Relaxed surfaces of SbBiO4 (C2/c)

Miller indices refer to the conventional cell with roughly a = 12.0 Å, b = 4.9 Å, c = 5.5 Å, beta = 105.3°. A slab's termination, or an adsorbate's site, needn't be the most stable one. Unless it was free, the lattice is the bulk crystal's, which may come from another functional.

A (100) slab with OH added as an adsorbate (Bi8HO33Sb8, net moment 1 μB), relaxed in HSE06+D4 with the first 26 atoms held:
50
Lattice="4.9168 5.5066 0 -4.9168 5.5066 0 0 0 26.106" pbc="T T F"
Bi -1.048 4.229 6.613
Bi -1.048 9.736 6.613
O -1.883 2.318 7.059
O -1.883 7.825 7.059
O -2.901 4.971 7.166
O 2.016 4.971 7.166
O 0.165 3.259 8.23
O -0.321 5.798 8.239
O 4.596 5.798 8.239
O 0.165 8.765 8.23
Sb -1.283 1.957 8.857
Sb -3.642 4.782 8.943
Sb 1.275 4.782 8.943
Sb -1.283 7.464 8.857
O -2.252 3.544 9.657
O 2.665 3.544 9.657
O -2.73 6.37 9.651
O 2.187 6.37 9.651
O -0.441 1.697 10.62
O -0.441 7.203 10.62
O 0.496 4.491 10.731
O 0.496 9.997 10.731
Bi 1.159 2.574 11.742
Bi 1.159 8.081 11.742
Bi -1.159 5.326 11.864
Bi 3.758 5.326 11.864
O 0.433 0.685 12.944
O -0.434 3.445 12.911
O -0.475 8.936 12.87
O 0.425 6.242 12.962
O 2.36 4.499 13.917
O -2.281 7.145 13.927
O -2.539 4.5 13.971
O 2.645 7.227 13.983
Sb -1.307 8.665 14.608
Sb -1.16 3.198 14.732
Sb -3.663 5.965 14.7
Sb 1.28 5.984 14.704
O 0.222 7.588 15.346
O 0.216 1.945 15.414
O 0 4.665 15.394
O -0.097 10.117 15.361
O -2.099 3.312 16.435
O -1.98 8.513 16.396
O 2.028 5.948 16.483
O -2.986 5.562 16.58
Bi 0.823 8.995 16.978
Bi 1.661 4.187 17.491
H 3.578 5.647 18.23
O 3.399 4.764 18.572
